Relaxed point defects in LiPN2 (I-42d)

Each is one defect in a periodic cell, named by the atoms that it adds and removes. Nearby atoms may have rearranged, and its site needn't be the most stable one. Unless it was free, the lattice is the bulk crystal's, which may come from another functional.

One interstitial N atom (Li24N49P24, charge -1), loosely relaxed in r2SCAN:
97
Lattice="4.527 -4.527 7.2519 -4.527 4.527 7.2519 -4.527 -9.0539 0" pbc="T T T"
N -3.432 -8.368 1.422
P -2.252 -4.508 1.8
Li -4.526 -6.821 1.855
Li 0.036 -2.253 1.85
N -3.374 -5.287 2.705
N -1.13 -3.759 2.731
N -1.158 0.675 2.828
N -3.311 -10.047 3.059
Li -2.307 -6.857 3.564
Li -6.768 -6.799 3.637
P -4.501 -4.532 3.621
Li -2.251 -2.259 3.616
P -0.021 -4.528 3.651
P 0.013 -0.079 3.711
Li 2.306 -2.391 3.881
N -5.264 -5.655 4.535
N -0.794 -5.668 4.529
N -3.729 -3.397 4.518
N -3.775 -7.947 4.579
N 0.724 -3.447 4.614
N -0.811 -1.167 4.63
Li -2.268 -9.086 5.386
P -0.006 -6.786 5.422
P -4.474 -2.252 5.413
Li -2.255 0.007 5.435
P -4.525 -6.798 5.451
Li -6.806 -4.47 5.49
Li -2.268 -4.538 5.469
Li 2.271 -4.542 5.453
P -0.02 -2.291 5.498
N -1.157 -12.003 6.222
N -1.125 -7.555 6.336
N -5.664 -7.55 6.349
N 1.133 -6.037 6.336
N -5.627 -2.961 6.308
N -3.36 -1.501 6.342
N -3.377 3.01 6.344
N -3.401 -6.032 6.364
N -1.13 -3.056 6.421
N 1.108 -1.51 6.388
P -6.786 -2.058 7.05
P -2.227 -11.303 7.227
Li 0.049 -9.07 7.196
P -2.256 -6.793 7.248
P 2.274 -6.789 7.238
Li -4.513 0.016 7.212
Li -4.526 -9.048 7.255
Li -4.587 -4.511 7.326
Li 0.037 -4.539 7.277
P -2.265 -2.265 7.279
P -2.264 2.241 7.269
N -7.927 -2.968 7.604
N -1.477 -10.173 8.143
N -1.494 -5.653 8.144
N 3.048 -5.668 8.142
N -6.005 -1.063 8.101
N -3.006 -7.919 8.164
N 1.51 -7.904 8.157
N -6.029 -5.738 8.229
N -3.037 -3.388 8.182
N 1.581 -3.396 8.153
N -1.513 -1.136 8.191
N -3.039 1.106 8.151
Li -4.587 -2.271 9.04
Li 0.037 -2.261 9.021
P -2.241 -9.055 9.058
Li -4.508 -6.808 9.129
Li 0 -6.798 9.051
P -2.249 -4.525 9.057
P 2.307 -4.543 9.07
P -2.28 -0.001 9.082
P -6.828 -4.738 9.261
N 1.129 -5.297 9.919
N -3.383 -9.816 9.955
N -1.113 -8.3 9.975
N -3.355 -5.281 9.978
N -5.66 -3.814 9.958
N -1.11 -3.761 9.958
N -3.413 -0.749 9.99
N -1.143 0.747 9.987
P 0.038 -4.523 10.844
Li -2.254 -2.229 10.826
P -4.51 -9.051 10.869
Li -2.24 -6.77 10.931
P -4.503 -4.511 10.859
N -3.748 -7.91 11.74
N -5.277 -5.638 11.724
N -3.765 -3.338 11.724
N -0.692 -5.65 11.753
N 0.777 -3.389 11.765
N -0.736 -1.127 11.782
Li -2.198 -4.395 12.458
P -4.469 -6.729 12.63
P 0.02 -2.263 12.68
N -3.261 -5.801 13.255
N -1.126 -3.018 13.57
Li -4.531 -9.04 14.43

One interstitial N atom (Li24N49P24, charge -3), loosely relaxed in r2SCAN:
97
Lattice="4.527 -4.527 7.2519 -4.527 4.527 7.2519 -4.527 -9.0539 0" pbc="T T T"
N -1.013 -3.412 0.934
Li -4.49 -6.752 1.828
P -2.104 -4.334 1.75
Li 0.005 -2.289 1.902
N -3.374 -9.848 2.732
N -3.401 -5.261 2.724
N -1.131 0.752 2.712
N -1.324 -3.835 3.219
Li -2.221 -6.71 3.521
P -4.52 -9.058 3.603
P -4.51 -4.519 3.583
Li 2.268 -2.301 3.691
Li -2.316 -2.229 3.68
P -0.014 -4.534 3.755
N -3.754 -7.909 4.48
N -5.305 -5.644 4.513
N -3.825 -3.376 4.546
N -0.735 -1.13 4.537
N -0.683 -5.758 4.601
N 0.815 -3.424 4.666
Li -2.205 -4.482 5.142
Li -2.266 -9.032 5.402
P -4.519 -6.776 5.381
Li -6.791 -4.526 5.439
P -4.553 -2.254 5.442
Li -2.263 0.024 5.382
P 0.062 -6.855 5.519
P 0.012 -2.258 5.47
Li 2.296 -4.625 5.617
N -5.64 -7.549 6.284
N -3.391 -6.028 6.297
N -5.688 -3.005 6.344
N -3.393 -1.498 6.332
N -3.419 2.965 6.314
N -1.135 -12.046 6.372
N -1.157 -7.603 6.353
N 1.161 -6.12 6.403
N -1.136 -3 6.365
N 1.131 -1.457 6.364
P -2.266 -6.789 7.21
Li 0.02 -4.582 7.194
Li -4.519 -4.506 7.174
Li -4.525 0.017 7.184
P -2.252 2.243 7.207
P -2.272 -11.282 7.274
Li -0.022 -9.067 7.304
P -6.798 -2.267 7.322
P -2.276 -2.254 7.263
Li -0.019 0.02 7.265
P 2.428 -7.015 7.37
N -3.043 -7.892 8.144
N -6.025 -5.653 8.098
N -1.532 -5.646 8.125
N 3.012 -5.542 8.053
N -7.589 -3.469 8.131
N -2.896 1.122 8.13
N -1.509 -10.156 8.175
N 1.248 -7.938 8.19
N -3.053 -3.388 8.152
N 1.476 -3.324 8.191
N -1.514 -1.147 8.196
N -6.058 -1.273 8.3
Li -4.542 -6.77 9.01
Li -0.033 -6.777 9.016
P -6.799 -4.561 9.039
P -2.287 -4.527 9.043
P 2.268 -4.526 9.006
P -2.261 -9.004 9.057
Li -4.519 -2.236 9.142
Li -0.025 -2.245 9.123
P -2.256 0.019 9.088
N -3.414 -5.303 9.947
N 1.126 -5.285 9.923
N -1.157 -3.779 9.949
N -3.393 -9.757 9.95
N -1.169 -8.254 9.991
N -5.671 -3.814 9.958
N -3.408 -0.691 10.005
N -1.107 0.809 9.962
Li -2.242 -11.294 10.797
P 0.007 -4.521 10.83
P -4.499 -8.984 10.863
Li -2.254 -6.771 10.88
P -4.542 -4.55 10.875
Li -2.226 -2.302 11.152
N 0.799 -3.354 11.653
N -0.706 -1.042 11.743
N -3.743 -7.875 11.798
N -5.294 -5.679 11.789
N -0.749 -5.634 11.772
N -3.786 -3.473 11.798
P -0.025 -2.272 12.589
P -4.521 -6.774 12.725
Li -2.292 -4.574 12.654
N -1.301 -2.988 13.152
N -3.404 -6.032 13.647
Li -0.006 -0.043 14.469

One interstitial N atom (Li24N49P24, charge +2, atomic moments summing to 0.7 μB), loosely relaxed in r2SCAN:
97
Lattice="4.527 -4.527 7.2519 -4.527 4.527 7.2519 -4.527 -9.0539 0" pbc="T T T"
Li -4.541 -9.029 0.032
Li -4.55 -6.808 1.812
P -2.279 -4.575 1.868
Li -0.237 -2.182 2.219
N -3.398 -9.818 2.734
N -3.453 -5.325 2.7
N -1.138 0.784 2.779
N -1.26 -3.824 2.898
P -4.561 -4.554 3.607
Li -2.284 -11.293 3.669
P -4.513 -9.041 3.652
Li -2.245 -6.8 3.657
P -0.042 -4.535 3.683
Li -2.333 -2.257 3.739
N -5.281 -5.676 4.534
N -3.816 -3.412 4.5
N 0.759 -3.403 4.542
N -0.748 -1.144 4.526
N -3.731 -7.932 4.554
N -0.702 -5.69 4.61
Li -6.773 -4.42 5.266
P -4.474 -6.778 5.425
Li -2.256 -4.529 5.387
P -4.558 -2.306 5.41
Li -2.248 -0.002 5.425
Li -2.252 -9.05 5.501
P 0.052 -6.836 5.475
Li 2.261 -4.515 5.463
P 0 -2.269 5.453
N -3.27 3.185 6.209
N -5.621 -7.521 6.343
N 1.275 -6.105 6.327
N -3.349 -6.018 6.329
N -5.688 -3.029 6.342
N -1.134 -3.035 6.349
N -3.398 -1.557 6.287
N -1.16 -12.085 6.351
N -1.068 -7.555 6.411
N 1.113 -1.513 6.37
N -5.279 1.634 6.645
Li -4.831 -0.43 6.941
P -6.707 -6.634 7.119
Li -4.51 -4.517 7.237
Li 0.003 -4.536 7.247
P -2.29 -2.294 7.22
Li 0.004 -9.085 7.308
Li -4.528 -9.04 7.254
P -2.236 -6.778 7.262
P -6.835 -2.297 7.262
P 2.247 -2.269 7.27
P 2.284 -6.748 7.393
N -4.517 1.198 7.817
N -3.108 1.213 7.921
N -3.029 -7.905 8.144
N -1.578 -1.094 8.098
N -1.528 -10.192 8.174
N 1.565 -7.945 8.176
N -6.024 -5.647 8.173
N -1.491 -5.649 8.182
N -7.583 -3.424 8.163
N -3.03 -3.39 8.168
N 1.493 -3.395 8.19
N -6.083 -1.181 8.191
N 3.025 -5.623 8.268
P -2.299 -9.05 9.048
Li -0.028 -2.264 9.016
P -2.339 -0.038 9.037
Li -4.529 -6.779 9.051
Li -0.016 -6.798 9.103
P -6.809 -4.517 9.084
P -2.271 -4.523 9.073
P 2.244 -4.486 9.138
Li -4.567 -2.288 9.051
N -3.47 -9.794 9.93
N -3.503 -0.718 9.896
N -1.24 0.776 9.906
N -1.18 -8.312 9.985
N -3.409 -5.282 9.973
N 1.116 -5.274 10.021
N -5.672 -3.761 9.976
N -1.148 -3.75 9.99
Li -2.236 -11.277 10.827
Li -2.302 -6.787 10.822
Li -2.3 -2.26 10.826
P -0.069 0.03 10.82
P -4.547 -4.529 10.874
P -0.022 -4.505 10.893
N -3.85 -7.894 11.717
N -5.314 -5.639 11.794
N -0.781 -5.618 11.838
N -3.75 -3.416 11.782
N 0.769 -3.364 11.782
N -0.794 -1.13 11.776
Li -2.415 -4.675 12.558
P 0.146 -2.144 12.613
P -4.575 -6.789 12.684
N -3.427 -6.065 13.597

One interstitial N atom (Li24N49P24, charge -2, atomic moments summing to 0.8 μB), loosely relaxed in r2SCAN:
97
Lattice="4.527 -4.527 7.2519 -4.527 4.527 7.2519 -4.527 -9.0539 0" pbc="T T T"
N -1.005 -3.401 0.945
P -2.169 -4.401 1.735
Li -4.505 -6.761 1.811
Li 0.112 -2.212 1.781
N -3.376 -9.831 2.729
N -3.4 -5.274 2.698
N -1.133 0.767 2.721
N -1.302 -3.813 3.093
P -4.52 -9.05 3.609
Li -2.233 -6.731 3.556
P -4.506 -4.524 3.579
P -0.011 -4.524 3.711
Li 2.266 -2.288 3.67
Li -2.304 -2.226 3.667
N -3.748 -7.91 4.493
N -5.287 -5.648 4.508
N -3.803 -3.383 4.53
N -0.743 -1.122 4.534
N -0.698 -5.714 4.586
N 0.799 -3.404 4.609
Li -2.225 -4.497 5.247
Li -2.267 -9.033 5.411
P -4.509 -6.774 5.39
Li -6.785 -4.532 5.426
P -4.546 -2.267 5.433
Li -2.262 0.016 5.4
P 0.049 -6.823 5.506
P 0.009 -2.254 5.453
Li 2.274 -4.594 5.56
N -1.154 -7.577 6.348
N -5.636 -7.542 6.288
N -3.386 -6.02 6.308
N -5.683 -3.023 6.331
N -1.131 -3.011 6.35
N -3.391 -1.514 6.333
N -3.419 2.97 6.341
N -1.147 -12.054 6.363
N 1.153 -6.084 6.401
N 1.128 -1.467 6.353
Li -4.538 -9.037 7.25
P -6.762 -6.804 7.215
P -2.267 -6.786 7.226
Li 0.015 -4.562 7.226
Li -4.517 -4.516 7.197
P -2.277 -11.285 7.268
Li -0.038 -9.058 7.273
P -6.803 -2.281 7.284
P -2.267 -2.266 7.256
Li -4.448 -0.054 7.279
P 2.367 -6.939 7.373
N -6.017 -5.653 8.117
N -1.527 -5.649 8.144
N 3.01 -5.551 8.099
N -7.58 -3.46 8.126
N -2.89 1.121 8.134
N -1.514 -10.157 8.165
N -3.042 -7.898 8.151
N 1.256 -7.932 8.177
N -3.041 -3.392 8.155
N 1.477 -3.328 8.191
N -6.056 -1.246 8.232
N -1.504 -1.153 8.184
Li -4.535 -6.778 9.046
Li -0.045 -6.781 9.046
P -6.793 -4.549 9.044
P 2.26 -4.507 9.033
P -2.266 -9.018 9.062
P -2.282 -4.527 9.056
Li -4.529 -2.251 9.112
Li -0.018 -2.251 9.111
P -2.242 0.007 9.081
N 1.124 -5.276 9.941
N -3.393 -9.78 9.964
N -1.165 -8.268 9.989
N -3.41 -5.293 9.962
N -5.667 -3.793 9.958
N -1.154 -3.773 9.966
N -3.415 -0.705 9.975
N -1.112 0.78 9.98
Li -2.246 -11.299 10.838
P -4.507 -9.02 10.879
Li -2.263 -6.782 10.888
P -4.541 -4.535 10.879
P 0 -4.525 10.852
Li -2.252 -2.287 11.046
N 0.783 -3.375 11.708
N -3.76 -7.898 11.802
N -5.295 -5.67 11.786
N -0.754 -5.649 11.774
N -3.786 -3.441 11.796
N -0.725 -1.085 11.764
P -0.023 -2.283 12.634
P -4.534 -6.781 12.714
Li -2.295 -4.571 12.658
N -1.278 -3.016 13.28
N -3.408 -6.038 13.625
Li -0.015 -0.02 14.467

One interstitial P atom (Li24N48P25, charge +5), loosely relaxed in r2SCAN:
97
Lattice="4.527 -4.527 7.2519 -4.527 4.527 7.2519 -4.527 -9.0539 0" pbc="T T T"
Li -4.559 -6.821 1.779
P -2.304 -4.581 1.865
Li 0.07 -2.248 1.872
N -3.371 -9.783 2.735
N -3.451 -5.303 2.704
N -1.201 -3.768 2.716
N -1.144 0.775 2.718
Li -2.309 -6.834 3.524
P -4.524 -9.037 3.607
P -4.559 -4.567 3.637
P -0.017 -4.52 3.58
Li -2.263 2.259 3.624
Li -2.177 -2.255 3.704
N -3.767 -7.897 4.515
N -5.323 -5.651 4.54
N -0.781 -5.667 4.541
N -3.805 -3.386 4.491
N 0.728 -3.411 4.499
N -0.758 -1.109 4.505
Li -2.367 -9.218 5.243
Li 2.365 -4.371 5.241
P 0.001 -6.795 5.312
P -4.574 -6.812 5.414
Li -2.286 -4.495 5.411
P -0.008 -2.244 5.393
Li -6.812 -4.535 5.48
P -4.527 -2.268 5.481
Li -2.244 0 5.483
N -1.127 -12.072 6.305
N -3.378 -6.039 6.3
N -1.149 -3.004 6.28
N 1.127 -1.52 6.306
N -5.658 -7.549 6.351
N -5.649 -3.018 6.37
N -3.406 -1.519 6.372
N -3.395 3.013 6.352
N -0.968 -7.505 6.593
N 0.975 -6.08 6.59
Li -0.065 -9.325 7.109
Li 0.067 -4.26 7.107
P -6.816 -2.273 7.231
P -2.238 -2.263 7.23
P 2.264 -2.268 7.199
Li -0.049 -0.038 7.212
P -2.439 -6.849 7.255
P 2.442 -6.74 7.254
Li -4.547 -4.538 7.28
Li -4.506 0.002 7.281
P -2.263 2.259 7.264
P 0.004 -6.789 7.86
N -1.523 -10.185 8.115
N 1.421 -7.836 8.122
N -1.42 -5.752 8.124
N -2.948 -3.476 8.109
N 1.525 -3.404 8.115
N -6.106 -1.057 8.106
N -3.088 -7.957 8.158
N -6.027 -5.661 8.16
N 3.091 -5.633 8.159
N -7.542 -3.376 8.17
N -1.51 -1.159 8.168
N -3.025 1.126 8.16
Li -4.527 -2.269 8.945
P -2.294 -9.106 9.041
P 2.295 -4.484 9.04
Li 0.031 -2.241 9.031
Li -4.596 -6.817 9.123
P -6.777 -4.522 9.053
P -2.223 -4.481 9.119
P -2.277 -0.015 9.052
N -1.126 -8.289 9.895
N 1.124 -5.302 9.89
N -5.611 -3.757 9.939
N -3.445 -0.78 9.935
N -3.385 -9.839 9.967
N -3.326 -5.295 9.968
N -1.078 -3.759 9.959
N -1.157 0.718 9.989
Li -0.001 -6.795 10.296
P -4.509 -4.542 10.833
Li -2.218 -2.225 10.777
Li -2.263 2.26 10.809
P 0.031 -4.495 10.889
P -0.003 -0.027 10.859
Li -2.351 -6.806 10.958
N -0.722 -5.675 11.744
N -3.77 -7.952 11.755
N -5.254 -5.649 11.755
N -3.742 -3.395 11.794
N 0.798 -3.412 11.791
N -0.758 -1.164 11.771
P -4.518 -6.819 12.645
Li -2.242 -4.568 12.668
P 0.05 -2.252 12.666
N -3.379 -6.06 13.534
N -1.144 -3.026 13.554
Li -4.477 -9.025 14.463

One interstitial P atom (Li24N48P25, charge +4, atomic moments summing to 0.7 μB), loosely relaxed in r2SCAN:
97
Lattice="4.527 -4.527 7.2519 -4.527 4.527 7.2519 -4.527 -9.0539 0" pbc="T T T"
Li -4.543 -6.82 1.76
P -2.271 -4.595 1.834
Li 0.064 -2.263 1.88
N -3.362 -9.805 2.734
N -3.443 -5.306 2.679
N -1.179 -3.79 2.723
N -1.114 0.769 2.695
Li -2.308 -6.825 3.54
P -4.514 -9.049 3.601
P -4.562 -4.576 3.613
P -0.012 -4.53 3.605
Li -2.178 -2.264 3.685
N -3.766 -7.913 4.518
N -5.328 -5.674 4.507
N -3.803 -3.391 4.468
N 0.731 -3.418 4.529
N -0.754 -1.118 4.501
N -0.773 -5.671 4.564
Li -2.356 -9.191 5.299
Li 2.354 -4.399 5.298
P -4.586 -6.819 5.399
P 0.001 -6.794 5.368
Li -6.804 -4.537 5.441
Li -2.291 -4.496 5.418
P -4.527 -2.268 5.45
P -0.017 -2.248 5.408
Li -2.251 0.001 5.444
N -1.12 -12.073 6.32
N -5.669 -7.561 6.34
N -3.416 -6.034 6.278
N -5.647 -3.033 6.333
N -1.163 -2.996 6.3
N -3.407 -1.504 6.335
N 1.119 -1.518 6.32
N -3.385 3.025 6.341
N -0.997 -7.485 6.603
N 1 -6.103 6.602
Li -0.038 -9.298 7.13
Li 0.038 -4.289 7.13
Li -9.005 -4.513 7.224
P -6.787 -2.291 7.234
P 2.264 -2.267 7.208
P -2.265 -2.245 7.234
Li -0.048 -0.023 7.224
P -2.447 -6.792 7.258
P 2.449 -6.796 7.257
Li -4.552 -4.527 7.264
Li -4.501 -0.009 7.265
P -2.263 2.26 7.255
P 0.001 -6.793 7.931
N -1.53 -10.175 8.117
N 1.528 -7.948 8.066
N -1.527 -5.641 8.068
N -3.006 -3.409 8.135
N 1.531 -3.413 8.118
N -6.046 -1.125 8.133
N -3.092 -7.922 8.163
N -6.017 -5.67 8.159
N 3.094 -5.666 8.163
N -7.53 -3.399 8.16
N -1.521 -1.135 8.159
N -3.035 1.136 8.159
P -2.308 -9.086 9.038
P 2.307 -4.504 9.038
Li -4.527 -2.268 9.003
Li 0.015 -2.243 9.013
Li -4.592 -6.801 9.132
P -6.77 -4.534 9.057
P -2.257 -4.468 9.088
P -2.284 -0.002 9.057
N -3.414 -9.833 9.946
N -1.159 -8.31 9.929
N 1.159 -5.282 9.928
N -1.085 -3.758 9.934
N -3.348 -5.274 9.975
N -5.625 -3.762 9.961
N -3.429 -0.774 9.958
N -1.166 0.741 9.987
Li 0 -6.795 10.246
Li 2.264 -2.268 10.825
Li -2.218 -2.235 10.792
Li -2.263 2.259 10.849
Li -2.348 -6.798 10.937
P -4.514 -4.532 10.858
P 0.036 -4.486 10.867
P -0.012 -0.013 10.853
N -0.723 -5.671 11.72
N -3.773 -7.942 11.752
N -5.258 -5.642 11.784
N -3.752 -3.39 11.816
N 0.803 -3.388 11.76
N -0.76 -1.148 11.771
P -4.511 -6.815 12.66
Li -2.236 -4.567 12.672
P 0.059 -2.244 12.652
N -1.11 -3.03 13.531
N -3.364 -6.068 13.553

N in place of one Li atom (Li23N49P24, charge +2), loosely relaxed in r2SCAN:
96
Lattice="4.527 -4.527 7.2519 -4.527 4.527 7.2519 -4.527 -9.0539 0" pbc="T T T"
Li -0.029 -2.271 1.693
P -2.272 -4.536 1.823
Li -4.744 -6.724 2.239
N -3.489 -9.818 2.659
N -3.386 -5.314 2.726
N -1.118 -3.791 2.699
N -1.223 0.693 2.862
P 0.008 -4.553 3.603
P -4.503 -4.532 3.636
Li -2.229 -2.291 3.619
Li -2.268 -6.783 3.675
P -0.034 -0.034 3.678
Li -2.336 2.246 3.749
N -3.758 -7.953 4.532
N -5.26 -5.688 4.51
N -0.763 -5.661 4.524
N -3.727 -3.418 4.532
N 0.802 -3.448 4.528
N -0.696 -1.184 4.608
P -4.516 -6.814 5.441
P -0.025 -6.801 5.424
Li 2.208 -4.672 5.444
Li -6.796 -4.566 5.401
P -4.472 -2.269 5.405
Li -2.268 -0.015 5.385
Li -2.258 -9.065 5.465
Li -2.239 -4.542 5.469
P 0.053 -2.345 5.458
N -5.647 -7.574 6.336
N -1.146 -7.572 6.332
N 1.111 -6.082 6.345
N -5.628 -3.026 6.312
N 1.283 -1.614 6.32
N -3.353 -1.52 6.318
N -3.376 2.989 6.276
N -3.4 -6.057 6.355
N -1.068 -3.057 6.392
N -0.66 -11.983 6.663
P -6.697 -2.121 7.068
Li -4.521 -4.533 7.24
P -2.233 -2.275 7.244
Li -4.503 0.004 7.207
Li 0.004 -0.026 7.23
P -2.3 2.221 7.182
Li 0.001 -9.033 7.262
P -2.264 -6.812 7.253
P 2.241 -6.825 7.267
Li 0.002 -4.587 7.293
P 2.253 -2.262 7.406
N 0.036 -12.537 7.654
N -7.723 -3.351 7.847
N 1.487 -7.98 8.149
N -6.104 -5.642 8.088
N -3.021 -3.402 8.13
N -3.017 1.117 8.136
N -1.483 -10.204 8.248
N -3.011 -7.952 8.163
N -1.521 -5.688 8.172
N 2.962 -5.738 8.213
N 1.56 -3.459 8.17
N -6.047 -1.179 8.169
N -1.481 -1.144 8.153
Li -4.541 -6.815 8.977
P -2.29 -4.539 9.041
Li -4.519 -2.274 9.036
P -2.257 -0.013 9.042
P -2.266 -9.041 9.113
Li 0.006 -6.81 9.063
P -6.851 -4.634 9.064
P 2.267 -4.612 9.114
Li -0.03 -2.288 9.12
N -3.468 -5.284 9.914
N -5.772 -3.775 9.904
N -3.392 -0.773 9.941
N -1.127 0.765 9.945
N -3.394 -9.82 9.995
N -1.12 -8.296 9.997
N 1.089 -5.316 9.978
N -1.179 -3.801 9.983
Li -2.208 -6.761 10.781
P -4.585 -4.515 10.812
Li -2.283 -2.253 10.825
Li -2.291 2.214 10.817
P -0.027 -4.546 10.874
P -0.022 -0.006 10.861
N -3.75 -7.908 11.747
N -3.841 -3.384 11.701
N -5.316 -5.678 11.768
N -0.753 -5.687 11.783
N 0.7 -3.401 11.765
N -0.78 -1.108 11.787
Li -2.221 -4.399 12.503
P -4.341 -6.681 12.562
P -0.024 -2.257 12.69
N -3.248 -5.871 13.416
N -1.15 -3.024 13.592

N in place of one Li atom (Li23N49P24, charge -2), loosely relaxed in r2SCAN:
96
Lattice="4.527 -4.527 7.2519 -4.527 4.527 7.2519 -4.527 -9.0539 0" pbc="T T T"
N -1.396 -1.795 1.199
Li -4.55 -6.867 1.646
P -2.261 -4.684 1.852
Li 0.154 -2.375 2.027
N -3.406 -9.743 2.732
N -3.408 -5.406 2.775
N -1.158 -3.931 2.779
N -1.183 0.917 2.827
Li -2.141 -2.151 3.188
P -4.566 -8.982 3.606
P -4.51 -4.553 3.642
Li -2.233 -11.322 3.716
Li -2.245 -6.819 3.711
Li -6.803 -6.708 3.716
P 0.022 -4.563 3.681
N -3.714 -3.399 4.489
N 0.739 -3.353 4.506
N -0.802 -1.111 4.455
N -3.777 -7.902 4.562
N -0.69 -5.664 4.649
N -5.296 -5.617 4.608
Li -2.272 -9.02 5.352
Li -2.226 -4.49 5.413
P -4.48 -2.255 5.364
P -0.028 -2.208 5.386
Li -2.266 0.017 5.358
P -4.535 -6.781 5.467
P 0.041 -6.828 5.518
Li -6.886 -4.524 5.561
Li 2.6 -4.664 5.951
N -1.214 -11.885 6.278
N -5.63 -3.001 6.261
N -1.12 -2.984 6.326
N -3.384 -1.481 6.31
N 1.079 -1.374 6.258
N -3.389 2.922 6.315
N -5.645 -7.561 6.379
N -1.149 -7.573 6.365
N -3.386 -6.02 6.354
N 1.166 -6.176 6.491
P -2.31 -11.147 7.187
Li -0.01 -9.102 7.191
Li -4.541 -4.514 7.211
P -6.755 -2.284 7.208
P -2.258 -2.239 7.222
Li -4.536 -9.019 7.279
P 2.304 -7.061 7.313
P -2.26 -6.774 7.262
Li 0.086 -4.501 7.287
Li -4.526 -0.005 7.266
P -2.289 2.241 7.259
N 3.149 -4.96 7.838
N -1.509 -10.062 8.105
N 1.465 -8.198 8.13
N -1.49 -5.629 8.139
N -7.504 -3.387 8.101
N -3.025 -3.382 8.111
N -3.029 -7.855 8.215
N -6.057 -5.665 8.155
N 1.429 -3.097 8.182
N -5.975 -1.216 8.169
N -1.51 -1.128 8.162
N -3.019 1.108 8.192
Li 0.075 -6.784 8.97
P -6.818 -4.504 9.031
P -2.259 -4.496 9.033
P 2.289 -4.248 8.965
P -2.253 -9.004 9.084
Li -4.554 -6.766 9.09
Li -4.501 -2.276 9.069
Li -0.034 -2.178 9.137
P -2.26 -0.014 9.093
N 1.145 -5.148 9.788
N -3.386 -5.252 9.942
N -5.658 -3.75 9.948
N -3.376 -9.766 9.994
N -1.096 -8.294 9.985
N -1.157 -3.728 9.951
N -3.372 -0.786 10.011
N -1.128 0.754 9.983
P -4.522 -4.495 10.847
P 0.037 -4.496 10.778
P -4.526 -9.045 10.906
Li -2.246 -6.797 10.86
Li -2.251 -2.249 10.966
N -0.688 -5.675 11.662
N -5.256 -5.623 11.741
N 0.769 -3.387 11.714
N -3.785 -7.902 11.795
N -3.766 -3.394 11.787
N -0.742 -1.142 11.786
Li -2.24 -4.587 12.543
P -4.532 -6.755 12.688
P -0.008 -2.31 12.68
N -1.168 -3.158 13.453
N -3.356 -6.024 13.562

N in place of one Li atom (Li23N49P24, charge +3, atomic moments summing to 0.7 μB), loosely relaxed in r2SCAN:
96
Lattice="4.527 -4.527 7.2519 -4.527 4.527 7.2519 -4.527 -9.0539 0" pbc="T T T"
N -1.603 -1.285 1.044
Li 0.009 -2.309 1.745
P -2.251 -4.551 1.841
Li -4.731 -6.716 2.24
N -3.5 -9.822 2.661
N -3.385 -5.305 2.721
N -1.116 -3.778 2.703
N -1.21 0.713 2.867
P -4.507 -4.531 3.639
P 0.01 -4.55 3.602
Li -2.27 -6.788 3.676
Li -2.223 -2.3 3.675
P -0.023 -0.03 3.692
Li -2.329 2.269 3.77
N -3.751 -7.949 4.536
N -5.259 -5.689 4.51
N -0.77 -5.651 4.521
N -3.727 -3.416 4.531
N 0.795 -3.436 4.521
N -0.7 -1.177 4.613
P -4.514 -6.812 5.447
P -0.034 -6.8 5.405
Li 2.196 -4.662 5.356
Li -6.795 -4.562 5.401
P -4.473 -2.274 5.417
Li -2.262 -0.015 5.417
Li -2.252 -9.058 5.468
Li -2.244 -4.543 5.484
P 0.05 -2.339 5.465
N -5.647 -7.569 6.336
N -1.132 -7.566 6.337
N 1.117 -6.069 6.327
N -5.634 -3.031 6.32
N 1.282 -1.611 6.32
N -3.353 -1.522 6.326
N -3.391 2.995 6.286
N -3.396 -6.053 6.359
N -1.068 -3.058 6.395
N -0.671 -11.992 6.644
P -6.714 -2.126 7.067
P 2.221 -6.86 7.197
Li -4.494 -0.005 7.21
Li 0.005 -0.025 7.231
P -2.3 2.226 7.183
Li -0.014 -9.036 7.271
P -2.262 -6.81 7.255
Li -0.012 -4.587 7.285
Li -4.521 -4.534 7.251
P -2.232 -2.279 7.251
P -2.256 -11.311 7.385
N 0.028 -12.571 7.618
N -7.744 -3.362 7.838
N -6.101 -5.639 8.087
N 1.584 -3.486 8.135
N -3.021 -3.402 8.138
N -3.024 1.116 8.132
N -1.473 -10.209 8.246
N -3.006 -7.958 8.154
N 1.515 -7.94 8.178
N -1.515 -5.689 8.178
N -6.052 -1.175 8.163
N -1.479 -1.144 8.155
Li -4.534 -6.82 8.977
P -2.29 -4.542 9.044
Li -4.519 -2.277 9.034
P -2.257 -0.009 9.036
P -2.264 -9.043 9.109
Li -0.014 -6.804 9.074
P -6.854 -4.642 9.064
Li -0.038 -2.281 9.119
P 2.244 -4.55 9.167
N -3.469 -5.287 9.917
N -5.78 -3.773 9.898
N -3.393 -0.768 9.94
N -1.128 0.768 9.941
N -3.391 -9.824 9.99
N -1.116 -8.298 9.993
N 1.1 -5.325 9.98
N -1.169 -3.806 9.984
Li -2.212 -6.766 10.776
P -4.592 -4.511 10.804
Li -2.287 -2.256 10.793
Li -2.283 2.215 10.821
P -0.028 -4.545 10.885
P -0.017 0 10.851
N -3.747 -7.906 11.743
N -3.84 -3.378 11.692
N -5.322 -5.673 11.761
N -0.75 -5.691 11.783
N 0.715 -3.406 11.769
N -0.778 -1.108 11.77
Li -2.232 -4.417 12.467
P -4.348 -6.676 12.556
P -0.01 -2.246 12.67
N -3.262 -5.858 13.423
N -1.141 -3.022 13.582
